Relaxed structures: P-3m1 HfS2(0001) on Fd-3m Si(110)

11 cells of HfS2(0001) on 6 of Si(110), with [5-4-10] along [1-1-1]; the film is strained by +3.1% and −3.3% in the plane and +0.5% along its normal. The learned potential PET-MAD placed the film on the substrate, for up to three pairs of terminations. DFT then relaxed up to 6 Å on each side of the interface, with the rest of the substrate held and the rest of the film rigid, and the same atoms of each slab alone.

The interface (12 H, 44 Hf, 88 S and 144 Si atoms), relaxed in r2SCAN+rVV10:
288
Lattice="7.6806 5.431 0 -7.6806 10.862 0 0 0 60.48" pbc="T T F"
H 0.008 2.223 7.797
H -1.909 4.58 7.797
H 1.932 4.58 7.797
H 5.772 4.58 7.797
H -3.832 7.654 7.797
H 0.008 7.654 7.797
H 3.848 7.654 7.797
H -5.749 10.012 7.797
H -1.909 10.011 7.797
H 1.932 10.011 7.797
H -3.832 13.085 7.797
H 0.008 13.085 7.797
Si 0.008 1.355 9.014
Si -1.913 5.451 9.013
Si 1.927 5.451 9.013
Si 5.768 5.451 9.013
Si -3.832 6.786 9.014
Si 0.008 6.786 9.014
Si 3.849 6.786 9.014
Si -5.753 10.882 9.013
Si -1.913 10.882 9.013
Si 1.928 10.882 9.013
Si -3.832 12.217 9.014
Si 0.008 12.217 9.014
Si 0.006 2.723 10.913
Si 3.846 2.723 10.913
Si -1.913 4.077 10.912
Si 1.927 4.077 10.912
Si 5.767 4.077 10.912
Si -3.834 8.154 10.913
Si 0.006 8.154 10.913
Si 3.846 8.154 10.913
Si -5.754 9.508 10.912
Si -1.914 9.508 10.912
Si 1.927 9.508 10.912
Si 0.006 13.585 10.913
Si 0.004 1.359 12.826
Si -1.918 5.435 12.827
Si 1.922 5.435 12.827
Si 5.763 5.435 12.827
Si -3.836 6.79 12.826
Si 0.004 6.79 12.826
Si 3.844 6.79 12.826
Si -5.758 10.866 12.827
Si -1.918 10.866 12.827
Si 1.922 10.866 12.827
Si -3.836 12.221 12.826
Si 0.004 12.221 12.826
Si 0 2.716 14.74
Si 3.84 2.716 14.74
Si -1.92 4.073 14.74
Si 1.92 4.073 14.74
Si 5.76 4.073 14.74
Si -3.84 8.147 14.74
Si 0 8.146 14.74
Si 3.84 8.146 14.74
Si -5.76 9.504 14.74
Si -1.92 9.504 14.74
Si 1.92 9.504 14.74
Si 0 13.578 14.74
Si 0 1.358 16.66
Si -1.92 5.431 16.66
Si 1.92 5.431 16.66
Si 5.76 5.431 16.66
Si -3.84 6.789 16.66
Si 0 6.789 16.66
Si 3.84 6.789 16.66
Si -5.76 10.862 16.66
Si -1.92 10.862 16.66
Si 1.92 10.862 16.66
Si -3.84 12.22 16.66
Si 0 12.22 16.66
Si 0 2.716 18.581
Si 3.84 2.715 18.581
Si -1.92 4.073 18.581
Si 1.92 4.073 18.581
Si 5.76 4.073 18.581
Si -3.84 8.147 18.581
Si 0 8.146 18.581
Si 3.84 8.146 18.581
Si -5.76 9.504 18.581
Si -1.92 9.504 18.581
Si 1.92 9.504 18.581
Si 0 13.578 18.581
Si 0 1.358 20.501
Si -1.92 5.431 20.501
Si 1.92 5.431 20.501
Si 5.76 5.431 20.501
Si -3.84 6.789 20.501
Si 0 6.789 20.501
Si 3.84 6.789 20.501
Si -5.76 10.862 20.501
Si -1.92 10.862 20.501
Si 1.92 10.862 20.501
Si -3.84 12.22 20.501
Si 0 12.22 20.501
Si 0 2.716 22.421
Si 3.84 2.715 22.421
Si -1.92 4.073 22.421
Si 1.92 4.073 22.421
Si 5.76 4.073 22.421
Si -3.84 8.147 22.421
Si 0 8.146 22.421
Si 3.84 8.146 22.421
Si -5.76 9.504 22.421
Si -1.92 9.504 22.421
Si 1.92 9.504 22.421
Si 0 13.578 22.421
Si 0 1.358 24.341
Si -1.92 5.431 24.341
Si 1.92 5.431 24.341
Si 5.76 5.431 24.341
Si -3.84 6.789 24.341
Si 0 6.789 24.341
Si 3.84 6.789 24.341
Si -5.76 10.862 24.341
Si -1.92 10.862 24.341
Si 1.92 10.862 24.341
Si -3.84 12.22 24.341
Si 0 12.22 24.341
Si 3.871 2.758 26.211
Si -1.948 4.051 26.246
Si -5.764 9.534 26.238
Si -0.014 2.729 26.26
Si 1.925 4.072 26.293
Si 0.005 8.116 26.268
Si 3.814 8.126 26.28
Si -3.853 8.175 26.259
Si -1.891 9.5 26.264
Si 1.891 9.503 26.293
Si 0.023 13.588 26.29
Si -1.89 14.946 26.274
Si -1.983 5.426 28.13
Si -3.922 6.675 28.101
Si -5.713 10.987 28.057
Si -3.753 12.24 28.062
Si -0.008 1.375 28.183
Si 5.787 5.417 28.231
Si -0.017 6.689 28.155
Si 3.853 6.73 28.2
Si -1.857 10.895 28.153
Si 1.936 5.369 28.286
Si 1.827 10.813 28.262
Si 0.025 12.29 28.28
Si -3.895 8.536 29.381
Si -0.137 2.926 29.937
Si 3.804 8.29 29.926
Si -0.072 8.1 29.972
Si -1.94 9.509 30.012
Si -5.625 9.848 30.035
Si 2.047 3.768 30.052
Si -3.7 13.33 30.102
Si 0.22 13.874 30.076
Si -1.903 14.876 30.143
Si -2.011 4.315 30.171
Si 1.836 9.474 30.213
S -4.02 6.056 31.897
S -0.278 6.91 31.934
S 3.293 7.447 31.972
S -0.76 2.811 32.185
S 5.866 5.011 32.212
S -0.155 10.33 32.245
S 2.379 4.152 32.305
S 0.774 13.546 32.296
S -3.234 9.28 32.466
S -5.932 11.522 32.463
S -2.704 12.57 32.451
Hf -1.858 5.069 32.906
Hf 2.229 9.737 33.01
Hf 1.661 6.212 33.617
Hf 5.223 7.129 33.675
Hf -4.523 7.626 33.79
Hf 1.031 2.665 33.935
Hf 4.434 3.584 33.933
Hf -1.175 8.718 33.865
Hf -0.598 12.094 33.946
Hf 0.32 15.529 33.893
Hf -3.976 11.085 34.015
S 4.356 9.233 34.538
S 0.059 4.791 34.825
S -2.473 6.89 34.896
S 1.072 8.24 34.87
S 1.64 11.472 34.935
S 3.677 5.762 35.08
S -0.542 1.191 35.238
S -5.445 9.469 35.313
S -1.208 14.115 35.321
S 2.989 2.24 35.436
S -1.841 10.514 35.409
S -1.245 3.184 38.199
S 2.246 4.171 38.199
S 5.738 5.159 38.199
S -0.547 6.64 38.199
S 2.945 7.627 38.199
S -3.34 9.108 38.199
S 0.152 10.096 38.199
S 3.643 11.083 38.199
S -6.132 11.577 38.199
S -2.641 12.564 38.199
S 0.85 13.552 38.199
Hf 0.822 2.681 39.638
Hf 4.314 3.669 39.638
Hf -1.97 5.15 39.638
Hf 1.521 6.138 39.638
Hf 5.012 7.125 39.638
Hf -4.763 7.619 39.638
Hf -1.272 8.606 39.638
Hf 2.219 9.594 39.638
Hf -4.065 11.075 39.638
Hf -0.574 12.062 39.638
Hf 0.124 15.518 39.638
S -0.602 1.191 41.075
S 2.889 2.178 41.075
S 0.096 4.647 41.075
S 3.587 5.634 41.075
S -2.697 7.116 41.075
S 0.794 8.103 41.075
S 4.286 9.09 41.075
S -5.49 9.584 41.075
S -1.999 10.572 41.075
S 1.492 11.559 41.075
S -1.3 14.028 41.075
S -1.245 3.184 44.116
S 2.246 4.171 44.116
S 5.738 5.159 44.116
S -0.547 6.64 44.116
S 2.945 7.627 44.116
S -3.34 9.108 44.116
S 0.152 10.096 44.116
S 3.643 11.083 44.116
S -6.132 11.577 44.116
S -2.641 12.564 44.116
S 0.85 13.552 44.116
Hf 0.822 2.681 45.554
Hf 4.314 3.669 45.554
Hf -1.97 5.15 45.554
Hf 1.521 6.138 45.554
Hf 5.012 7.125 45.554
Hf -4.763 7.619 45.554
Hf -1.272 8.606 45.554
Hf 2.219 9.594 45.554
Hf -4.065 11.075 45.554
Hf -0.574 12.062 45.554
Hf 0.124 15.518 45.554
S -0.602 1.191 46.992
S 2.889 2.178 46.992
S 0.096 4.647 46.992
S 3.587 5.634 46.992
S -2.697 7.116 46.992
S 0.794 8.103 46.992
S 4.286 9.09 46.992
S -5.49 9.584 46.992
S -1.999 10.572 46.992
S 1.492 11.559 46.992
S -1.3 14.028 46.992
S -1.329 3.147 50.005
S 2.162 4.134 50.005
S 5.653 5.121 50.005
S -0.631 6.603 50.005
S 2.86 7.59 50.005
S -3.424 9.071 50.005
S 0.067 10.059 50.005
S 3.558 11.046 50.005
S -6.217 11.54 50.005
S -2.726 12.527 50.005
S 0.765 13.515 50.005
Hf 0.735 2.639 51.44
Hf 4.226 3.627 51.44
Hf -2.058 5.108 51.44
Hf 1.434 6.095 51.44
Hf 4.925 7.083 51.44
Hf -4.851 7.577 51.44
Hf -1.359 8.564 51.44
Hf 2.132 9.552 51.44
Hf -4.152 11.033 51.44
Hf -0.661 12.02 51.44
Hf 0.037 15.476 51.44
S -0.689 1.155 52.878
S 2.802 2.142 52.878
S 0.009 4.611 52.878
S 3.501 5.598 52.878
S -2.784 7.08 52.878
S 0.708 8.067 52.878
S 4.199 9.055 52.878
S -5.577 9.548 52.878
S -2.085 10.536 52.878
S 1.406 11.523 52.878
S -1.387 13.992 52.878

The strained slab of P-3m1 HfS2(0001) alone (44 Hf and 88 S atoms), relaxed in r2SCAN+rVV10:
132
Lattice="7.6806 5.431 0 -7.6806 10.862 0 0 0 33.6" pbc="T T F"
S -1.098 3.283 6.518
S 2.393 4.27 6.519
S 5.884 5.258 6.519
S -3.891 5.751 6.519
S -0.4 6.739 6.519
S 3.091 7.726 6.519
S -3.193 9.207 6.519
S 0.298 10.195 6.519
S -5.986 11.676 6.519
S -2.495 12.664 6.519
S 0.996 13.651 6.519
Hf 0.969 2.778 7.959
Hf 4.46 3.765 7.959
Hf -1.824 5.247 7.959
Hf 1.668 6.234 7.959
Hf 5.158 7.222 7.958
Hf -4.617 7.715 7.959
Hf -1.126 8.702 7.96
Hf 2.366 9.69 7.959
Hf -3.919 11.171 7.959
Hf -0.428 12.158 7.959
Hf 0.271 15.615 7.959
S -0.454 1.287 9.399
S 3.037 2.275 9.399
S 0.244 4.744 9.399
S 3.736 5.731 9.399
S -2.548 7.212 9.399
S 0.943 8.2 9.4
S 4.434 9.187 9.399
S -5.341 9.68 9.399
S -1.85 10.668 9.399
S 1.641 11.655 9.399
S -1.152 14.124 9.399
S -1.209 3.238 12.399
S 2.282 4.226 12.399
S 5.773 5.213 12.399
S -4.002 5.707 12.399
S -0.511 6.695 12.399
S 2.98 7.682 12.399
S -3.304 9.163 12.399
S 0.188 10.151 12.399
S -6.097 11.632 12.399
S -2.606 12.619 12.399
S 0.886 13.607 12.399
Hf 0.858 2.736 13.838
Hf 4.349 3.724 13.838
Hf -1.935 5.205 13.838
Hf 1.557 6.192 13.838
Hf 5.048 7.18 13.838
Hf -4.728 7.673 13.838
Hf -1.236 8.661 13.838
Hf 2.255 9.648 13.838
Hf -4.029 11.13 13.838
Hf -0.538 12.117 13.838
Hf 0.16 15.573 13.838
S -0.566 1.246 15.276
S 2.925 2.233 15.276
S 0.132 4.702 15.276
S 3.623 5.689 15.276
S -2.661 7.17 15.276
S 0.83 8.158 15.276
S 4.321 9.145 15.276
S -5.454 9.639 15.276
S -1.963 10.626 15.276
S 1.528 11.614 15.276
S -1.265 14.083 15.276
S -1.209 3.238 18.316
S 2.282 4.226 18.316
S 5.773 5.213 18.316
S -4.002 5.707 18.316
S -0.511 6.695 18.316
S 2.98 7.682 18.316
S -3.304 9.163 18.316
S 0.188 10.151 18.316
S -6.097 11.632 18.316
S -2.606 12.619 18.316
S 0.886 13.607 18.316
Hf 0.858 2.736 19.755
Hf 4.349 3.724 19.755
Hf -1.935 5.205 19.755
Hf 1.557 6.192 19.755
Hf 5.048 7.18 19.755
Hf -4.728 7.673 19.755
Hf -1.236 8.661 19.755
Hf 2.255 9.648 19.755
Hf -4.029 11.13 19.755
Hf -0.538 12.117 19.755
Hf 0.16 15.573 19.755
S -0.566 1.246 21.193
S 2.925 2.233 21.193
S 0.132 4.702 21.193
S 3.623 5.689 21.193
S -2.661 7.17 21.193
S 0.83 8.158 21.193
S 4.321 9.145 21.193
S -5.454 9.639 21.193
S -1.963 10.626 21.193
S 1.528 11.614 21.193
S -1.265 14.083 21.193
S -1.294 3.201 24.205
S 2.198 4.189 24.205
S 5.689 5.176 24.205
S -0.595 6.657 24.205
S 2.896 7.645 24.205
S -3.388 9.126 24.205
S 0.103 10.113 24.205
S 3.594 11.101 24.205
S -6.181 11.595 24.205
S -2.69 12.582 24.205
S 0.801 13.57 24.205
Hf 0.771 2.694 25.641
Hf 4.262 3.682 25.641
Hf -2.022 5.163 25.641
Hf 1.469 6.15 25.641
Hf 4.96 7.138 25.641
Hf -4.815 7.631 25.641
Hf -1.324 8.619 25.641
Hf 2.168 9.606 25.641
Hf -4.117 11.088 25.641
Hf -0.625 12.075 25.641
Hf 0.073 15.531 25.641
S -0.653 1.21 27.079
S 2.838 2.197 27.079
S 0.045 4.666 27.079
S 3.536 5.653 27.079
S -2.748 7.134 27.079
S 0.743 8.122 27.079
S 4.235 9.109 27.079
S -5.541 9.603 27.079
S -2.05 10.591 27.079
S 1.442 11.578 27.079
S -1.351 14.047 27.079
